Relaxed structures: amorphous Fe67Y19B8Ni6

A learned potential made each cell by melting and quenching, and DFT then relaxed it at 0 K.

A cell of the glass, with its volume free (B8Fe65Ni6Y18), relaxed in r2SCAN:
97
Lattice="11.2697 0 0 0 11.2697 0 0 0 11.2697" pbc="T T T"
Fe 8.441 2.3 0.603
Fe 7.304 10.535 0.638
Ni 10.78 8.935 0.793
Fe 3.606 8.702 1.036
B 8.604 8.779 0.953
Fe 8.461 4.658 1.239
Y 4.389 5.703 1.323
Fe 1.492 10.067 1.326
Ni 5.354 10.089 1.59
Fe 5.974 2.974 1.657
Fe 2.606 3.579 1.707
Y 1.326 6.985 1.707
Fe 7.676 6.959 1.669
Y 9.678 11.185 1.928
Y 11.025 3.721 1.992
Y 3.763 0.978 2.171
Fe 9.718 7.713 2.54
Fe 6.805 0.872 2.728
Fe 5.762 7.909 2.724
Fe 6.72 5.036 2.799
Fe 7.599 9.324 2.75
Fe 8.281 2.952 2.933
Fe 0.99 0.378 3.343
Fe 9.169 5.396 3.267
Fe 0.26 9.216 3.292
Fe 2.677 9.745 3.301
Fe 3.668 7.617 3.536
Fe 4.351 3.639 3.621
Fe 1.609 2.678 3.795
B 6.342 2.944 3.818
Fe 2.398 5.146 3.817
B 9.447 9.235 3.878
Fe 5.088 10.278 3.933
Fe 10.159 1.682 4.026
Fe 5.155 5.934 4.295
Fe 11.232 6.247 4.261
Fe 1.717 7.66 4.687
Fe 5.397 1.266 4.875
Fe 10.301 10.845 4.854
Fe 7.474 4.483 4.963
Y 8.076 7.21 5.042
Fe 3.055 0.453 5.104
Fe 7.836 2.125 5.085
Fe 5.52 8.26 5.302
Fe 10.684 8.348 5.344
Y 7.628 10.576 5.329
B 3.892 4.785 5.447
Fe 1.19 10.093 5.402
Y 10.382 3.82 5.506
Fe 2.952 2.951 5.627
Fe 3.371 9.224 5.58
Fe 0.616 1.215 5.86
Fe 5.559 3.443 5.96
Fe 1.745 5.373 6.15
Fe 3.644 6.795 6.118
Fe 5.97 5.798 6.503
Fe 5.09 10.474 6.595
Fe 9.359 1.348 6.981
B 2.311 1.483 7.011
Fe 1.521 8.251 7.017
Fe 4.343 1.401 7.132
Fe 6.795 1.521 7.086
Fe 1.243 3.354 7.395
Fe 7.7 3.77 7.371
Fe 3.729 4.384 7.523
Fe 6.415 8.152 7.504
Fe 2.445 10.704 7.479
Y 10.583 6.333 7.621
Y 10.495 10.014 7.624
Fe 3.883 8.631 7.979
B 5.774 4.509 8.093
Ni 7.608 6.045 8.329
Fe 2.457 6.44 8.319
Fe 0.755 1.176 8.351
Fe 10.309 3.055 8.432
Fe 4.964 6.474 8.571
Ni 8.54 8.268 8.599
Y 7.2 10.743 8.721
Fe 2.969 2.328 8.9
Fe 5.517 2.582 8.9
B 8.94 4.549 8.85
Fe 8.078 2.243 9.338
Fe 9.947 0.834 9.544
Fe 4.149 4.655 9.794
Y 1.34 8.853 9.897
Y 4.059 10.993 10.033
Y 1.34 4.484 10.113
Ni 3.547 7.264 10.359
Y 6.813 4.544 10.495
Fe 9.235 9.769 10.456
Ni 9.754 3.881 10.58
Y 6.324 8.107 10.677
B 8.357 0.542 10.754
Y 9.558 6.713 10.751
Fe 6.308 1.365 11.071
Fe 4.118 2.699 11.097
Y 1.066 1.238 11.154

A cell of the glass, with its volume free (B8Fe69Ni6Y20), relaxed in r2SCAN:
103
Lattice="11.5548 0 0 0 11.5548 0 0 0 11.5548" pbc="T T T"
Y 10.379 11.118 0.011
Fe 4.485 11.345 0.293
Fe 6.762 0.652 0.521
Y 6.54 6.03 0.491
Y 3.896 8.199 0.876
Fe 3.781 5.106 1.122
Fe 8.706 7.463 1.31
Fe 10.727 8.529 1.323
Y 1.591 1.067 1.385
Y 8.036 3.064 1.398
Fe 1.285 9.588 1.681
Y 1.115 6.292 1.975
Fe 0.008 3.423 2.209
Ni 2.526 3.576 2.209
Fe 3.39 10.606 2.283
Fe 5.947 10.826 2.322
Fe 10.047 1.307 2.393
Fe 6.668 8.349 2.361
Y 4.692 1.812 2.699
Fe 9.951 4.967 2.742
B 10.169 7.085 2.688
Fe 11.241 10.914 2.835
Fe 5.336 4.509 2.937
Y 8.796 9.808 2.97
Fe 5.149 6.833 3.192
Ni 7.622 1.13 3.327
Fe 11.497 8.548 3.632
Fe 2.572 8.644 3.634
Fe 3.326 5.601 3.679
Ni 4.884 9.215 3.67
Y 7.837 6.078 3.784
Fe 9.47 2.928 4.021
Fe 1.606 10.699 4.183
Fe 6.945 3.294 4.272
Fe 1.712 4.147 4.3
B 11.165 4.272 4.281
Fe 10.873 6.346 4.511
Fe 3.959 11.309 4.528
Y 0.488 1.749 4.67
Fe 9.589 0.358 4.837
Fe 1.518 6.874 4.85
B 10.97 10.287 4.752
Fe 6.409 8.06 5.012
Fe 4.105 3.699 5.173
Fe 3.891 7.361 5.31
Y 6.839 10.861 5.339
Fe 5.533 1.696 5.479
Fe 3.051 1.536 5.722
B 0.513 4.912 5.71
Fe 5.455 5.659 5.738
Fe 0.735 9.059 5.83
Fe 8.125 1.982 5.956
Fe 4.31 9.495 6.006
Y 9.392 4.628 6.395
Fe 2.619 5.483 6.405
Y 9.468 8.593 6.48
Fe 2.322 10.844 6.615
Fe 11.115 11.198 6.595
Fe 6.286 3.547 6.672
Ni 7.597 6.636 6.697
Fe 2.097 3.312 6.895
Fe 0.293 6.635 6.917
Fe 10.442 1.924 7.003
Fe 4.607 0.121 7.099
B 4.347 4.481 7.194
Fe 2.376 8.042 7.198
Fe 5.802 8.088 7.287
Fe 8.797 0.172 7.406
Fe 1.281 1.234 7.716
Fe 6.611 1.259 7.81
Fe 4.246 2.417 7.854
Fe 4.055 6.579 8
Fe 6.828 10.165 8.195
Fe 3.942 9.714 8.337
B 1.951 6.295 8.412
Ni 9.555 6.382 8.613
Y 0.247 4.044 8.79
Y 6.463 5.33 8.76
Y 0.655 9.96 8.832
Fe 3.15 4.496 8.915
Fe 7.772 7.971 8.884
Fe 9.216 10.049 9.041
Ni 10.566 0.851 9.059
B 2.494 2.535 9.109
Fe 3.127 0.429 9.238
Fe 0.212 7.097 9.23
Y 8.613 2.798 9.29
Fe 5.257 8.044 9.613
Fe 5.5 0.018 9.674
Fe 2.772 8.117 9.725
Fe 7.896 0.267 9.857
Fe 1.04 1.342 10.175
B 4.156 9.95 10.33
Fe 4.244 5.935 10.474
Fe 9.823 8.25 10.501
Fe 1.904 5.991 10.583
Y 4.662 2.734 10.858
Fe 0.79 8.279 11.208
Fe 2.296 10.396 11.186
Y 10.239 5.559 11.317
Y 7.098 9.514 11.281
Fe 1.674 3.666 11.408
Fe 10.908 2.565 11.517

A cell of the glass, with its volume free (B8Fe65Ni6Y18), relaxed in r2SCAN:
97
Lattice="11.289 0 0 0 11.289 0 0 0 11.289" pbc="T T T"
Fe 8.124 1.961 0.213
Y 4.528 2.269 0.281
Fe 1.58 6.833 0.271
Fe 0.981 9.307 0.322
Ni 2.255 0.288 0.508
Fe 2.745 4.56 0.546
Fe 9.971 3.482 0.713
Ni 4.634 5.829 0.863
Y 10.894 0.738 0.998
Fe 0.442 4.851 1.222
Fe 6.516 7.686 1.21
Y 3.655 8.479 1.432
Fe 8.343 11.066 1.394
Fe 10.144 9.244 1.554
Fe 6.033 10.213 1.632
Y 7.294 4.373 1.708
Fe 6.523 1.284 1.977
Ni 0.122 7.354 1.978
Fe 4.003 0.098 2.078
B 9.459 7.511 2.536
Fe 8.065 8.953 2.576
Fe 4.549 4.139 2.689
Fe 8.792 1.801 2.831
Y 2.199 2.309 2.834
B 4.88 2.103 2.931
Fe 9.973 5.575 2.869
Fe 5.262 6.479 3.036
Fe 10.793 3.382 3.111
Y 1.288 10.114 3.138
Y 2.094 5.828 3.259
Fe 7.768 6.707 3.498
Fe 5.885 8.897 3.641
Fe 9.686 10.599 3.552
Ni 11.023 1.171 3.797
Fe 7.375 11.045 3.778
Fe 5.046 0.461 4.148
Fe 3.724 9.86 4.143
Fe 6.726 2.239 4.247
Fe 8.605 3.951 4.257
Fe 6.323 4.757 4.4
Ni 3.758 7.644 4.71
Fe 4.453 2.951 4.812
Y 10.651 7.848 4.801
Fe 6.021 7.106 5.214
Fe 4.242 5.32 5.432
Fe 2.288 3.859 5.513
B 6.604 0.296 5.57
Fe 2.886 0.645 5.567
Fe 0.779 1.964 5.64
Fe 0.028 10.827 5.607
Fe 8.107 5.973 5.759
Y 9.08 1.061 5.988
Fe 2.03 6.444 6.013
Fe 5.139 9.954 6.013
Y 10.774 4.567 6.085
Y 7.903 9.058 6.244
Fe 5.01 1.231 6.477
Y 2.106 9.138 6.65
Y 6.92 3.513 6.911
B 9.512 6.827 6.938
Fe 4.007 3.318 7.284
Fe 1.341 0.408 7.48
Fe 0.17 7.082 7.454
Fe 6.667 0.08 7.636
B 3.249 1.389 7.606
Y 4.814 7.158 7.616
Fe 1.655 2.82 7.736
Fe 2.555 5.093 7.694
Fe 10.76 9.978 7.842
Fe 3.827 10.768 8.176
Fe 8.481 5.767 8.332
B 2.09 7.018 8.325
Fe 9.55 8.057 8.648
Fe 8.434 10.391 8.806
Fe 5.067 1.515 8.899
Fe 5.801 9.587 8.988
Y 10.497 1.561 9.129
Fe 7.564 1.627 9.212
Fe 7.279 7.641 9.394
Y 0.319 5.004 9.527
Fe 0.667 8.088 9.548
Fe 1.346 10.489 9.544
Fe 2.51 1.3 9.59
Ni 3.131 3.684 9.596
Fe 3.038 8.583 9.553
Y 5.879 4.787 9.823
Fe 3.148 6.145 9.899
Fe 8.664 3.89 9.977
Fe 10.243 9.833 10.349
Fe 5.08 7.584 10.429
B 8.671 0.094 10.602
Fe 4.068 10.611 10.619
Fe 6.524 0.058 10.657
Fe 1.292 2.761 11.147
B 5.792 9.348 11.108
Fe 7.888 9.303 11.077
Y 9.396 6.744 11.282

A cell of the glass, with its volume free (B8Fe69Ni6Y20), relaxed in r2SCAN:
103
Lattice="11.5577 0 0 0 11.5577 0 0 0 11.5577" pbc="T T T"
Fe 11.014 9.162 0.155
B 1.355 10.168 0.226
Fe 9.447 6.621 0.283
Ni 8.483 9.285 0.418
Fe 10.01 1.335 0.511
Y 4.89 4.623 0.658
Fe 7.997 0.102 0.837
Fe 7.14 7.206 0.838
Y 10.663 3.958 1.086
Fe 7.822 4.701 1.198
Fe 6.348 9.862 1.211
Ni 3.121 10.389 1.215
Fe 11.543 6.846 1.334
Y 5.095 0.909 1.533
Fe 10.29 10.879 1.66
Y 4.291 7.945 1.833
Y 1.486 0.924 1.888
Fe 8.13 2.367 1.962
Fe 2.48 3.623 2.118
Fe 2.121 6.007 2.098
Fe 9.783 8.47 2.125
Fe 9.062 6.238 2.631
Y 1.11 9.143 2.703
Fe 6.431 5.836 2.882
Fe 6.265 3.322 3.01
Fe 7.166 8.232 2.956
Fe 8.063 10.53 3.002
B 3.364 10.515 3.17
Fe 4.079 5.26 3.299
Fe 5.452 10.11 3.498
Ni 4.101 2.776 3.691
Y 10.113 1.482 3.752
Fe 8.549 4.202 3.799
Fe 10.978 7.202 3.912
Fe 6.577 0.674 4.029
B 8.997 8.005 3.986
Ni 1.699 2.372 4.097
Y 0.248 4.576 4.109
Fe 10.142 9.795 4.194
Fe 2.189 6.997 4.335
Fe 3.912 0.479 4.398
Fe 7.94 6.415 4.748
Fe 6.071 4.489 5.003
Fe 7.637 2.472 5.102
Fe 3.312 9.666 5.1
Y 5.199 7.446 5.176
Y 1.04 11.421 5.317
Fe 7.733 9.086 5.352
Fe 8.521 11.536 5.447
Ni 0.637 8.752 5.475
Fe 5.212 1.927 5.805
Y 3.191 4.65 5.802
Fe 9.826 7.824 5.91
Fe 5.716 10.692 5.865
Fe 9.795 5.405 5.959
B 7.875 4.526 6.076
Fe 2.788 2.005 6.153
Fe 0.467 2.562 6.317
Fe 9.665 3.051 6.288
B 6.927 0.926 6.37
Fe 0.472 6.557 6.359
Fe 2.638 7.747 6.602
Fe 10.068 10.103 6.613
Fe 3.577 0.044 6.998
Fe 10.541 0.795 7.026
Fe 7.454 6.688 7.049
B 6.492 8.805 7.148
Fe 6.864 2.99 7.324
Fe 5.741 5.015 7.374
Fe 7.565 10.693 7.438
Fe 4.421 9.404 7.452
Fe 1.969 9.876 7.522
Fe 0.013 4.61 7.592
Ni 8.432 1.382 7.823
Fe 8.543 8.635 7.814
Fe 4.337 2.871 7.923
Fe 11.429 8.519 7.902
B 0.05 10.718 7.866
Fe 8.77 4.391 8.051
Fe 2.447 5.79 8.067
Fe 9.888 6.597 8.091
Fe 4.798 7.124 8.078
Fe 1.404 0.752 8.166
Fe 1.991 3.329 8.164
B 0.401 6.42 8.535
Y 5.745 0.643 8.761
Fe 2.131 7.836 9.054
Y 10.916 2.5 9.283
Fe 4.227 4.798 9.309
Fe 0.716 9.861 9.745
Y 9.501 10.954 9.708
Y 7.182 5.86 9.798
Fe 10.251 5.242 9.943
Y 6.485 9.041 9.88
Fe 9.237 8.063 10.019
Y 3.399 10.21 10.083
Fe 11.477 7.438 10.247
Fe 4.061 7.019 10.36
Y 2.86 2.04 10.475
Y 7.74 2.635 10.595
Y 1.679 5.246 10.754
Fe 0.358 0.235 11.029
Fe 1.843 8.126 11.55
